Relaxed structures from a DFT study of these cases:
- MoCl5 adsorbed on a full inhibitor layer of butanethiol (bound by BuSH + OH* → C4H9S* + H2O; 2.7 per nm²) on amorphous TiO2 with 4.1 OH per nm²
- the reaction [C4H9S]* + MoCl5 → Cl* + [C4H9S]MoCl4 at a full inhibitor layer of butanethiol (bound by BuSH + OH* → C4H9S* + H2O; 2.7 per nm²) on amorphous TiO2 with 4.1 OH per nm²
- the reaction MoCl5 → MoCl4* + Cl* at a full inhibitor layer of butanethiol (bound by BuSH + OH* → C4H9S* + H2O; 2.7 per nm²) on amorphous TiO2 with 4.1 OH per nm²
- the reaction O-H* + MoCl5 → O-MoCl4* + HCl at a full inhibitor layer of butanethiol (bound by BuSH + OH* → C4H9S* + H2O; 2.7 per nm²) on amorphous TiO2 with 4.1 OH per nm²
- MoCl5 adsorbed on a full inhibitor layer of butanethiol (bound by BuSH + OH* → C4H9S* + H2O; 2.7 per nm²), less one molecule per cell, on amorphous TiO2 with 4.1 OH per nm²
- the reaction [C4H9S]* + MoCl5 → Cl* + [C4H9S]MoCl4 at a full inhibitor layer of butanethiol (bound by BuSH + OH* → C4H9S* + H2O; 2.7 per nm²), less one molecule per cell, on amorphous TiO2 with 4.1 OH per nm²
- the reaction MoCl5 → MoCl4* + Cl* at a full inhibitor layer of butanethiol (bound by BuSH + OH* → C4H9S* + H2O; 2.7 per nm²), less one molecule per cell, on amorphous TiO2 with 4.1 OH per nm²
- the reaction O-H* + MoCl5 → O-MoCl4* + HCl at a full inhibitor layer of butanethiol (bound by BuSH + OH* → C4H9S* + H2O; 2.7 per nm²), less one molecule per cell, on amorphous TiO2 with 4.1 OH per nm²

They can include metastable forms and reference structures, such as a clean host or a free molecule. Learned potentials proposed many of the starting structures, and made any amorphous part.

A slab (C16Cl5H38MoO71S4Ti36, net moment 1 μB), relaxed in r2SCAN+rVV10 with the first 47 atoms held:
171
Lattice="13 0 0 -6.5 11.2583 0 0 0 30" pbc="T T F"
O 7.145 3.862 6
O -3.152 5.491 6.403
O 4.19 3.112 6.476
O 3.922 0.177 6.751
Ti 8.773 4.061 6.781
O -2.293 8.465 6.923
O 9.6 2.466 7.042
Ti 5.65 3.967 7.07
Ti -2.344 6.75 7.475
Ti 3.905 1.723 7.724
O 5.365 5.664 7.66
Ti -2.189 10.043 7.885
O -0.652 6.258 7.987
Ti 9.406 1.253 8.396
O 8.118 4.448 8.43
O 4.618 8.38 8.356
O 4.009 11.092 8.418
O 5.609 2.754 8.466
O 7.615 0.843 8.588
O 2.293 1.978 8.579
O -0.467 9.516 8.633
O -3.709 9.711 8.83
Ti 5.281 6.845 9.042
O 4.681 0.531 9.054
O -3.212 6.684 9.059
O 7.301 7.459 9.077
O 1.489 4.777 9.332
O 6.505 10.214 9.357
Ti 4.756 9.804 9.48
Ti 6.247 1.338 9.596
Ti 8.244 5.801 9.605
Ti 0.101 5.889 9.558
Ti -5.105 9.102 9.731
O 9.809 2.031 9.945
O 3.756 6.204 9.909
Ti 1.299 1.832 10.098
Ti 0.307 9.35 10.187
O 2.165 9.78 10.227
O -0.526 1.768 10.281
O 6.402 5.481 10.282
O 0.693 7.411 10.531
Ti 2.87 4.807 10.566
O -1.097 5.112 10.661
O 4.293 3.589 10.766
O 5.373 8.192 10.752
O -0.17 11.157 10.923
O 1.778 0.325 10.963
O 6.786 2.581 11.103
Ti 10.99 1.419 11.2
O 8.91 5.052 11.16
O 4.384 10.725 11.249
O 1.802 3.089 11.331
O -1.342 8.966 11.326
O -4.428 8.722 11.433
Ti 5.797 4.266 11.457
Ti -2.442 4.936 11.838
Ti 2.684 10.12 11.944
O 1.938 5.516 12.101
O 8.815 0.701 12.214
O 10.684 3.047 12.164
O 4.637 5.6 12.326
Ti 1.528 7.31 12.288
O 3.135 8.147 12.338
Ti -2.863 8.565 12.286
Ti 5.088 7.517 12.369
O 0.954 9.342 12.447
O -2.403 6.766 12.505
Ti 2.204 0.114 12.727
Ti 7.494 1.844 12.694
Ti -0.723 10.407 12.676
O -2.681 10.551 12.73
O 6.813 6.942 12.942
O 11.921 1.189 13.069
Ti 1.885 3.428 13.207
O 6.236 3.949 13.375
O 5.573 9.027 13.354
O 6.285 0.755 13.468
O 2.293 1.686 13.549
O -5.506 10.38 13.647
O -2.128 4.761 13.781
Ti -1.455 2.969 13.889
O 0.569 6.921 13.905
Ti 7.348 8.334 13.934
Ti 5.527 10.829 13.948
O 0.277 3.604 13.969
H 0.283 5.998 14.005
O -3.719 8.194 14.024
O 8.318 2.693 14.123
O 3.639 10.475 14.137
Ti 4.732 5.052 14.161
O -1.035 9.338 14.17
O 3.192 4.126 14.262
Ti -2.86 6.449 14.396
O 4.361 6.821 14.523
H 7.261 0.327 14.895
Ti 7.44 4.282 15.041
O 8.611 5.617 14.977
O 10.691 2.428 15.372
Ti -0.252 8.253 15.352
O 8.026 0.343 15.504
O -1.585 6.898 15.516
O 1.491 8.913 15.483
O 5.926 5.109 15.638
O 6.742 7.978 15.568
H 4.419 2.136 15.694
Ti 2.871 9.994 15.735
H 2.01 1.512 15.887
Ti 8.99 1.97 15.866
H -4.857 10.193 15.934
H -2.661 10.999 16.004
S 12.581 0.18 16.078
Ti 5.114 7.33 16.163
H 1.216 4.367 16.298
H 1.958 6.779 16.284
O 4.081 8.744 16.407
O 8.022 3.293 16.527
C -5.258 10.915 16.643
C 4.562 1.656 16.667
H -0.043 5.507 16.742
C 3.632 0.458 16.808
C 2.163 0.869 16.756
H 5.61 1.353 16.751
C 0.9 5.061 17.084
C 1.907 6.195 17.205
H -2.946 8.26 17.23
H 4.372 2.407 17.438
H -0.298 2.585 17.428
S 3.607 5.593 17.426
S -0.642 8.938 17.53
S 9.776 0.374 17.637
H 1.9 1.461 17.638
H -5.405 10.403 17.596
H -2.656 11.189 17.742
H 7.359 0.262 17.898
H -1.429 3.83 17.932
H 1.669 6.873 18.028
H -1.742 6.222 18.079
C -2.267 8.302 18.084
C -0.508 3.313 18.215
C 0.64 4.298 18.374
H 8.8 6.352 18.431
Cl 6.137 7.369 18.387
C 8.205 0.185 18.584
H 1.549 3.767 18.672
C -2.162 6.952 18.777
H -2.654 9.053 18.779
Cl 6.123 4.223 18.91
H 1.713 10.426 18.981
H -0.705 2.762 19.136
H 0.422 5.009 19.179
H 8.186 2.217 19.304
C -3.519 6.467 19.28
H 9.885 4.336 19.395
Mo 4.599 5.771 19.638
H -1.458 7.032 19.613
C 8.104 1.202 19.709
H 5.958 1.284 19.769
H -3.965 7.236 19.921
Cl 3.23 7.61 19.935
C 9.568 5.154 20.047
H 8.942 1.069 20.401
C 6.78 1.053 20.456
H 8.599 4.886 20.47
Cl 3.359 4.234 20.716
H 6.65 0.007 20.754
H -2.714 5.223 20.868
H 6.836 3.001 21.411
Cl 5.819 6.435 21.478
C 6.703 1.952 21.683
H 5.738 1.859 22.183
H 7.481 1.694 22.405

A slab (C16Cl5H38MoO71S4Ti36, net moment 1 μB), relaxed in r2SCAN+rVV10 with the first 47 atoms held:
171
Lattice="13 0 0 -6.5 11.2583 0 0 0 30" pbc="T T F"
O 7.145 3.862 6
O -3.152 5.491 6.403
O 4.19 3.112 6.476
O 3.922 0.177 6.751
Ti 8.773 4.061 6.781
O -2.293 8.465 6.923
O 9.6 2.466 7.042
Ti 5.65 3.967 7.07
Ti -2.344 6.75 7.475
Ti 3.905 1.723 7.724
O 5.365 5.664 7.66
Ti -2.189 10.043 7.885
O -0.652 6.258 7.987
Ti 9.406 1.253 8.396
O 8.118 4.448 8.43
O 4.618 8.38 8.356
O 4.009 11.092 8.418
O 5.609 2.754 8.466
O 7.615 0.843 8.588
O 2.293 1.978 8.579
O -0.467 9.516 8.633
O -3.709 9.711 8.83
Ti 5.281 6.845 9.042
O 4.681 0.531 9.054
O -3.212 6.684 9.059
O 7.301 7.459 9.077
O 1.489 4.777 9.332
O 6.505 10.214 9.357
Ti 4.756 9.804 9.48
Ti 6.247 1.338 9.596
Ti 8.244 5.801 9.605
Ti 0.101 5.889 9.558
Ti -5.105 9.102 9.731
O 9.809 2.031 9.945
O 3.756 6.204 9.909
Ti 1.299 1.832 10.098
Ti 0.307 9.35 10.187
O 2.165 9.78 10.227
O -0.526 1.768 10.281
O 6.402 5.481 10.282
O 0.693 7.411 10.531
Ti 2.87 4.807 10.566
O -1.097 5.112 10.661
O 4.293 3.589 10.766
O 5.373 8.192 10.752
O -0.17 11.157 10.923
O 1.778 0.325 10.963
O 6.782 2.577 11.111
Ti 10.991 1.418 11.2
O 8.912 5.055 11.16
O 4.383 10.724 11.248
O 1.802 3.079 11.348
O -1.346 8.964 11.315
O -4.414 8.711 11.427
Ti 5.794 4.269 11.46
Ti -2.442 4.937 11.842
Ti 2.686 10.106 11.934
O 1.935 5.521 12.093
O 8.823 0.687 12.231
O 10.682 3.047 12.166
O 4.628 5.607 12.322
Ti 1.523 7.306 12.291
O 3.132 8.153 12.347
Ti -2.854 8.56 12.293
Ti 5.09 7.525 12.372
O 0.953 9.344 12.441
O -2.399 6.761 12.52
Ti 2.212 0.126 12.723
Ti 7.495 1.825 12.694
Ti -0.722 10.406 12.668
O -2.678 10.558 12.731
O 6.81 6.947 12.944
O 11.922 1.192 13.059
Ti 1.868 3.41 13.229
O 5.572 9.039 13.346
O 6.217 3.961 13.382
O 6.284 0.741 13.474
O 2.255 1.675 13.602
O -5.5 10.373 13.607
O -2.151 4.753 13.791
Ti -1.465 2.965 13.896
O 0.554 6.915 13.894
Ti 7.352 8.344 13.926
O 0.262 3.623 13.987
H 0.279 5.988 13.997
O -3.723 8.186 14.028
Ti 5.552 10.843 13.953
O 8.285 2.684 14.131
O -1.041 9.297 14.135
Ti 4.715 5.054 14.152
O 3.68 10.484 14.206
O 3.18 4.126 14.264
Ti -2.876 6.44 14.412
O 4.376 6.835 14.532
H 7.242 0.284 14.942
O 8.583 5.602 14.981
Ti 7.408 4.272 15.055
O 10.656 2.412 15.358
Ti -0.268 8.248 15.352
O 8.022 0.309 15.53
O -1.6 6.895 15.532
O 1.492 8.873 15.516
O 6.741 8.018 15.562
H -4.483 10.994 15.579
H 4.297 0.237 15.7
H 4.186 2.002 15.746
O 5.871 5.088 15.654
Ti 2.89 9.955 15.764
Ti 8.963 1.95 15.867
S 12.711 0.264 16.036
Ti 5.142 7.306 16.162
C 4.405 1.113 16.346
H 1.005 5.159 16.421
O 7.984 3.269 16.531
O 4.122 8.733 16.463
C -5.044 11.201 16.489
H 1.838 2.049 16.619
H 5.453 1.154 16.655
H -0.434 3.09 17.037
H -5.038 10.304 17.11
C 2.001 1.155 17.232
H 1.937 7.419 17.227
C 0.819 5.562 17.426
H -0.101 6.156 17.365
S -0.723 9.073 17.47
S 9.851 0.366 17.605
C 3.492 1.048 17.565
S 3.574 5.753 17.606
H -3.122 9.073 17.639
C 1.934 6.514 17.832
H -2.464 7.443 17.804
H -1.511 4.162 17.934
H 0.975 11.225 17.928
C -0.598 3.561 18.008
H 3.685 0.129 18.129
C -2.333 8.483 18.11
H 1.425 1.293 18.151
H 3.738 1.877 18.238
Cl 6.507 6.921 18.188
C 0.589 4.421 18.409
H 1.494 3.809 18.48
C 8.34 0.016 18.593
H -0.784 2.761 18.727
H 1.839 6.807 18.877
Cl 5.874 3.858 19
H -4.995 9.46 18.996
H 1.994 10.28 19.016
H 8.055 2.047 19.222
H 0.428 4.846 19.405
C -2.347 8.618 19.628
C 8.125 1.056 19.681
Mo 4.825 5.78 19.672
H 5.997 0.753 19.801
H -4.038 7.293 19.869
H -2.08 9.644 19.903
Cl 3.981 7.919 20.014
H -1.556 7.978 20.033
C -4.765 9.316 20.054
H 8.993 1.074 20.349
C -3.692 8.256 20.259
C 6.855 0.77 20.484
H 7.301 9.031 20.542
H -4.445 10.278 20.464
H 0.472 9.856 20.627
Cl 3.261 4.688 20.881
H 6.686 1.611 21.163
H -3.54 8.108 21.333
C 0.413 10.729 21.279
Cl 6.312 6.186 21.396
H -0.476 10.61 21.9
H 1.284 10.715 21.94

A slab (C16Cl5H38MoO71S4Ti36, net moment 1 μB), relaxed in r2SCAN+rVV10 with the first 47 atoms held:
171
Lattice="13 0 0 -6.5 11.2583 0 0 0 30" pbc="T T F"
O 7.145 3.862 6
O -3.152 5.491 6.403
O 4.19 3.112 6.476
O 3.922 0.177 6.751
Ti 8.773 4.061 6.781
O -2.293 8.465 6.923
O 9.6 2.466 7.042
Ti 5.65 3.967 7.07
Ti -2.344 6.75 7.475
Ti 3.905 1.723 7.724
O 5.365 5.664 7.66
Ti -2.189 10.043 7.885
O -0.652 6.258 7.987
Ti 9.406 1.253 8.396
O 8.118 4.448 8.43
O 4.618 8.38 8.356
O 4.009 11.092 8.418
O 5.609 2.754 8.466
O 7.615 0.843 8.588
O 2.293 1.978 8.579
O -0.467 9.516 8.633
O -3.709 9.711 8.83
Ti 5.281 6.845 9.042
O 4.681 0.531 9.054
O -3.212 6.684 9.059
O 7.301 7.459 9.077
O 1.489 4.777 9.332
O 6.505 10.214 9.357
Ti 4.756 9.804 9.48
Ti 6.247 1.338 9.596
Ti 8.244 5.801 9.605
Ti 0.101 5.889 9.558
Ti -5.105 9.102 9.731
O 9.809 2.031 9.945
O 3.756 6.204 9.909
Ti 1.299 1.832 10.098
Ti 0.307 9.35 10.187
O 2.165 9.78 10.227
O -0.526 1.768 10.281
O 6.402 5.481 10.282
O 0.693 7.411 10.531
Ti 2.87 4.807 10.566
O -1.097 5.112 10.661
O 4.293 3.589 10.766
O 5.373 8.192 10.752
O -0.17 11.157 10.923
O 1.778 0.325 10.963
O 6.782 2.574 11.109
Ti 10.987 1.42 11.198
O 8.905 5.051 11.161
O 4.381 10.728 11.25
O 1.807 3.087 11.333
O -1.367 8.977 11.279
O -4.396 8.757 11.439
Ti 5.796 4.264 11.453
Ti -2.447 4.953 11.836
Ti 2.682 10.12 11.958
O 1.932 5.517 12.094
O 8.808 0.716 12.203
O 10.69 3.056 12.153
O 4.626 5.587 12.32
Ti 1.519 7.302 12.286
O 3.123 8.139 12.321
Ti -2.827 8.589 12.316
Ti 5.07 7.506 12.359
O 0.941 9.353 12.44
O -2.41 6.776 12.513
Ti -0.73 10.432 12.639
Ti 2.168 0.086 12.733
Ti 7.496 1.848 12.703
O -2.679 10.61 12.716
O 6.798 6.936 12.926
O 11.886 1.174 13.097
Ti 1.858 3.401 13.208
O 6.227 3.941 13.375
O 5.538 9.006 13.37
O 6.299 0.733 13.489
O 2.196 1.658 13.562
O -5.53 10.342 13.665
O -2.169 4.767 13.781
Ti -1.482 2.99 13.884
O 0.567 6.898 13.905
Ti 7.328 8.314 13.938
Ti 5.488 10.807 13.947
O 0.243 3.632 13.952
H 0.293 5.972 14.005
O -3.756 8.179 14.043
O -1.149 9.188 13.999
O 8.314 2.701 14.131
O 3.568 10.425 14.057
O 3.186 4.075 14.25
Ti 4.707 5.025 14.15
Ti -2.885 6.457 14.405
O 4.309 6.792 14.511
H 7.268 0.352 14.89
Ti 7.418 4.285 15.043
O 8.584 5.622 14.988
Ti -0.309 8.267 15.282
O 10.676 2.473 15.383
O 1.432 8.95 15.426
O 8.029 0.364 15.507
O -1.602 6.897 15.53
O 5.885 5.091 15.637
O 6.69 7.928 15.564
Ti 2.835 10.004 15.689
H 2.224 1.143 15.935
Ti 8.987 1.99 15.886
S 12.464 0.263 16.048
Ti 5.052 7.305 16.143
H 1.846 6.745 16.223
H 1.07 4.338 16.308
H -3.375 10.942 16.312
O 4.051 8.75 16.373
O 7.996 3.302 16.535
H 4.553 1.708 16.618
H -5.531 9.717 16.64
H -0.168 5.514 16.706
C 2.695 0.592 16.755
C 0.763 5.062 17.07
H -3.031 8.397 17.061
C 1.79 6.183 17.159
C -5.959 10.563 17.173
C 3.803 1.437 17.366
S 3.483 5.559 17.376
S -0.762 9.174 17.365
H -0.541 2.65 17.487
S 9.772 0.374 17.628
C 1.624 0.198 17.763
H 3.408 2.366 17.787
H -1.614 3.962 17.948
C -2.381 8.537 17.927
H 6.364 10.174 17.938
H 7.362 0.362 17.981
H 1.572 6.883 17.97
H -1.726 6.504 18.142
H 4.318 0.898 18.167
H 1.175 1.092 18.209
C -0.717 3.411 18.25
H 8.807 6.474 18.218
C 0.475 4.346 18.381
Cl 6.026 7.235 18.384
H -2.812 9.332 18.541
C 8.232 0.263 18.634
H -4.424 10.897 18.591
H 1.358 3.78 18.691
C -2.26 7.254 18.734
Cl 5.933 4.066 18.841
C -3.633 6.72 19.128
H 1.714 10.512 19.053
H -0.939 2.9 19.189
H 0.293 5.087 19.168
H 8.265 2.313 19.294
H 9.941 4.668 19.547
Mo 4.448 5.637 19.596
H -1.653 7.444 19.626
H -4.203 7.514 19.624
C 8.231 1.31 19.736
Cl 3.11 7.499 19.937
H 6.098 1.328 20.012
C 9.43 5.501 20.036
H 9.134 1.203 20.345
H 8.427 5.166 20.306
C 6.995 1.184 20.624
Cl 3.187 4.114 20.666
H 6.939 0.165 21.02
H -3.031 5.725 20.96
H 7.047 3.211 21.394
Cl 5.681 6.262 21.441
C 7.005 2.187 21.77
H 7.873 2.033 22.416
H 6.109 2.096 22.385

A slab (C16H38O71S4Ti36), relaxed in r2SCAN+rVV10 with the first 47 atoms held:
165
Lattice="13 0 0 -6.5 11.2583 0 0 0 30" pbc="T T F"
O 7.145 3.862 6
O -3.152 5.491 6.403
O 4.19 3.112 6.476
O 3.922 0.177 6.751
Ti 8.773 4.061 6.781
O -2.293 8.465 6.923
O 9.6 2.466 7.042
Ti 5.65 3.967 7.07
Ti -2.344 6.75 7.475
Ti 3.905 1.723 7.724
O 5.365 5.664 7.66
Ti -2.189 10.043 7.885
O -0.652 6.258 7.987
Ti 9.406 1.253 8.396
O 8.118 4.448 8.43
O 4.618 8.38 8.356
O 4.009 11.092 8.418
O 5.609 2.754 8.466
O 7.615 0.843 8.588
O 2.293 1.978 8.579
O -0.467 9.516 8.633
O -3.709 9.711 8.83
Ti 5.281 6.845 9.042
O 4.681 0.531 9.054
O -3.212 6.684 9.059
O 7.301 7.459 9.077
O 1.489 4.777 9.332
O 6.505 10.214 9.357
Ti 4.756 9.804 9.48
Ti 6.247 1.338 9.596
Ti 8.244 5.801 9.605
Ti 0.101 5.889 9.558
Ti -5.105 9.102 9.731
O 9.809 2.031 9.945
O 3.756 6.204 9.909
Ti 1.299 1.832 10.098
Ti 0.307 9.35 10.187
O 2.165 9.78 10.227
O -0.526 1.768 10.281
O 6.402 5.481 10.282
O 0.693 7.411 10.531
Ti 2.87 4.807 10.566
O -1.097 5.112 10.661
O 4.293 3.589 10.766
O 5.373 8.192 10.752
O -0.17 11.157 10.923
O 1.778 0.325 10.963
O 6.791 2.582 11.088
Ti 10.99 1.414 11.198
O 8.911 5.052 11.161
O 1.805 3.087 11.334
O -1.344 8.968 11.332
O 4.387 10.719 11.251
Ti 5.797 4.263 11.448
O -4.424 8.723 11.429
Ti -2.44 4.93 11.837
Ti 2.682 10.12 11.937
O 1.945 5.521 12.101
O 8.818 0.702 12.208
O 10.695 3.04 12.163
O 4.647 5.623 12.31
Ti 1.539 7.314 12.289
O 3.144 8.166 12.332
Ti -2.868 8.56 12.289
Ti 5.095 7.539 12.385
O 0.958 9.347 12.449
O -2.395 6.763 12.505
Ti 2.191 0.091 12.729
Ti 7.488 1.836 12.675
Ti -0.726 10.4 12.679
O -2.687 10.538 12.75
O 6.809 6.956 12.991
O 11.912 1.174 13.072
Ti 1.881 3.404 13.209
O 6.217 3.943 13.351
O 5.557 9.016 13.444
O 6.273 0.758 13.459
O 2.272 1.66 13.555
O -5.516 10.362 13.664
O -2.126 4.752 13.777
Ti -1.455 2.96 13.893
O 0.602 6.958 13.914
O 0.274 3.597 13.96
H 0.336 6.032 14.035
O -3.712 8.19 14.036
Ti 7.351 8.327 14.013
Ti 5.518 10.843 13.995
O 8.315 2.711 14.085
Ti 4.705 5.06 14.132
O -1.006 9.333 14.178
O 3.637 10.509 14.182
O 3.195 4.097 14.257
Ti -2.832 6.444 14.394
O 4.266 6.82 14.496
H 7.227 0.345 14.888
Ti 7.427 4.31 14.987
O 8.622 5.625 14.958
O 10.664 2.439 15.373
Ti -0.254 8.271 15.4
O 7.994 0.367 15.495
O -1.542 6.868 15.506
O 5.917 5.15 15.574
O 1.475 8.906 15.631
O 6.792 7.962 15.671
Ti 8.952 1.994 15.831
H 4.46 2.389 15.787
Ti 2.858 10.018 15.78
H -4.763 10.429 15.853
H 2.04 1.741 15.951
H -2.595 11.245 16.036
S 12.632 0.324 16.084
Ti 5.071 7.369 16.074
H 0.047 4.71 16.345
O 4.12 8.847 16.423
O 7.972 3.32 16.479
C -5.185 11.089 16.609
C 4.602 1.888 16.749
C 2.198 1.063 16.792
H 5.649 1.582 16.825
H 1.8 6.565 16.799
H -3.137 8.549 16.782
C 3.677 0.684 16.853
H 0.099 3.222 17.288
H 2.365 4.249 17.314
C 0.205 4.308 17.35
H 4.412 2.625 17.535
H 8.329 6.709 17.497
S -0.88 9.025 17.506
H -5.299 10.515 17.531
S 9.715 0.43 17.659
H 1.905 1.607 17.695
C -2.626 8.521 17.747
H 3.885 0.136 17.776
C 1.745 6.239 17.848
H -2.22 6.417 17.831
H 0.853 11.145 17.832
C 1.566 4.726 17.891
S 4.539 6.101 17.938
H -0.603 4.688 17.981
H 0.86 6.724 18.279
C -2.776 7.16 18.408
H -3.073 9.297 18.373
C 8.115 0.202 18.547
C 8.759 6.736 18.504
H 3.003 7.865 18.54
H 7.526 2.271 18.578
H 9.149 4.608 18.626
C 2.962 6.776 18.588
H 1.68 4.376 18.925
H 8.189 7.492 19.056
H 7.544 5.072 19.187
C 8.593 5.376 19.168
H 1.781 10.631 19.239
H 5.623 0.788 19.336
C 7.665 1.451 19.288
H -2.325 7.189 19.406
H 2.926 6.481 19.64
H 5.601 3.239 19.853
C 6.353 1.214 20.032
H 8.443 1.774 19.987
H 8.961 5.393 20.198
C 5.803 2.501 20.633
H 6.504 0.463 20.815
H 4.872 2.323 21.174
H 6.516 2.946 21.331

A slab (C16Cl4H37MoO71S4Ti36, net moment 1 μB), relaxed in r2SCAN+rVV10 with the first 47 atoms held:
169
Lattice="13 0 0 -6.5 11.2583 0 0 0 30" pbc="T T F"
O 7.145 3.862 6
O -3.152 5.491 6.403
O 4.19 3.112 6.476
O 3.922 0.177 6.751
Ti 8.773 4.061 6.781
O -2.293 8.465 6.923
O 9.6 2.466 7.042
Ti 5.65 3.967 7.069
Ti -2.344 6.75 7.475
Ti 3.905 1.723 7.724
O 5.365 5.664 7.66
Ti -2.189 10.043 7.885
O -0.652 6.258 7.987
Ti 9.406 1.253 8.396
O 8.118 4.448 8.43
O 4.618 8.38 8.356
O 4.009 11.092 8.418
O 5.609 2.754 8.466
O 7.615 0.843 8.588
O 2.293 1.978 8.579
O -0.467 9.516 8.633
O -3.709 9.711 8.83
Ti 5.281 6.845 9.042
O 4.681 0.531 9.054
O -3.212 6.684 9.059
O 7.301 7.459 9.077
O 1.489 4.777 9.332
O 6.505 10.214 9.357
Ti 4.756 9.804 9.48
Ti 6.247 1.338 9.596
Ti 8.244 5.801 9.605
Ti 0.101 5.889 9.558
Ti -5.105 9.102 9.731
O 9.809 2.031 9.945
O 3.756 6.204 9.909
Ti 1.299 1.832 10.098
Ti 0.307 9.35 10.187
O 2.165 9.78 10.227
O -0.526 1.768 10.281
O 6.402 5.481 10.282
O 0.693 7.411 10.531
Ti 2.87 4.807 10.566
O -1.097 5.112 10.661
O 4.293 3.589 10.766
O 5.373 8.192 10.752
O -0.17 11.157 10.923
O 1.778 0.325 10.963
O 6.803 2.568 11.087
Ti 10.987 1.421 11.204
O 8.885 5.043 11.16
O 1.81 3.087 11.336
O -1.338 8.984 11.333
O 4.387 10.72 11.266
Ti 5.816 4.24 11.424
O -4.441 8.788 11.446
Ti -2.455 4.945 11.816
Ti 2.67 10.13 11.933
O 10.706 3.058 12.138
O 1.965 5.53 12.098
O 8.822 0.711 12.21
O 4.678 5.609 12.293
Ti 1.557 7.319 12.28
O 3.149 8.173 12.326
Ti -2.863 8.6 12.276
Ti 5.104 7.533 12.385
O -2.423 6.791 12.46
O 0.956 9.337 12.453
Ti 2.167 0.067 12.737
Ti 7.49 1.841 12.702
Ti -0.707 10.418 12.718
O -2.68 10.567 12.758
O 6.823 6.993 12.968
O 11.895 1.195 13.114
Ti 1.892 3.38 13.208
O 6.264 3.912 13.329
O 6.29 0.772 13.461
O 5.523 9.021 13.457
O 2.213 1.635 13.563
O -2.141 4.784 13.732
O -5.543 10.386 13.725
Ti -1.416 3.013 13.861
O 0.653 6.923 13.933
O 0.29 3.675 13.954
H 0.398 5.992 14.041
O -3.708 8.226 14.021
Ti 7.357 8.365 14.005
Ti 5.441 10.828 14.01
O 8.39 2.689 14.118
Ti 4.708 5.035 14.096
O 3.225 4.04 14.237
O -1.021 9.327 14.198
Ti -2.842 6.48 14.346
O 3.584 10.558 14.263
O 4.273 6.766 14.482
Ti 7.436 4.341 14.941
O 8.612 5.666 14.898
Ti -0.198 8.207 15.329
O 10.815 2.601 15.426
O -1.53 6.858 15.445
O 1.51 9.002 15.514
O 5.91 5.161 15.55
O 6.831 7.952 15.655
Ti 9.097 2.168 15.835
Ti 2.932 9.935 15.91
Ti 5.171 7.23 16.073
H -4.93 10.52 16.079
S 12.34 0.166 16.195
H 2.789 1.466 16.159
O 8.556 0.489 16.352
H 1.252 2.283 16.352
O 7.998 3.451 16.446
O 4.156 8.67 16.408
Cl 5.841 0.664 16.942
C 2.084 1.838 16.91
C -5.579 10.82 16.903
H 3.114 3.733 17.164
H -2.87 7.921 17.502
H 7.185 9.938 17.498
S -0.531 8.52 17.607
C 1.567 0.665 17.731
C 2.758 2.898 17.768
S 4.941 6.022 18.034
H -1.852 6.565 17.993
C -2.037 7.629 18.145
H 10.359 4.238 18.211
H 2.405 0.211 18.273
Mo 7.662 0.799 18.295
H 3.622 2.489 18.299
S 9.717 2.003 18.383
Cl 2.632 10.101 18.425
H 0.859 1.019 18.489
H 2.066 3.3 18.514
H 3.312 7.654 18.699
H 5.259 9.365 18.795
H 8.732 4.131 18.906
C 9.744 3.731 18.959
H 6.593 8.256 19.058
Cl 6.705 2.689 19.198
C 3.991 7.005 19.248
H -3.847 9.44 19.326
H -2.205 10.065 19.302
C -2.345 7.943 19.602
C 5.794 8.805 19.569
H 3.385 6.276 19.79
C -2.868 9.358 19.812
H -3.099 7.227 19.955
H -5.891 10.451 20.127
H -1.447 7.78 20.208
C 4.846 7.805 20.22
Cl 0.408 11.037 20.189
C 10.357 3.849 20.347
H -1.658 3.369 20.356
H -2.463 4.915 20.529
C 6.387 9.772 20.584
H 5.419 7.122 20.857
H 4.156 8.344 20.881
H 5.603 10.38 21.043
H 9.273 2.227 21.255
C -2.982 9.732 21.282
H 6.901 9.236 21.386
H -3.403 10.73 21.411
C 9.493 3.28 21.464
H 8.527 3.794 21.47
H -3.621 9.028 21.82
H -1.999 9.72 21.759
H 11.115 2.867 22.843
C 10.164 3.404 22.824
H 10.37 4.45 23.067
H 9.536 2.997 23.617
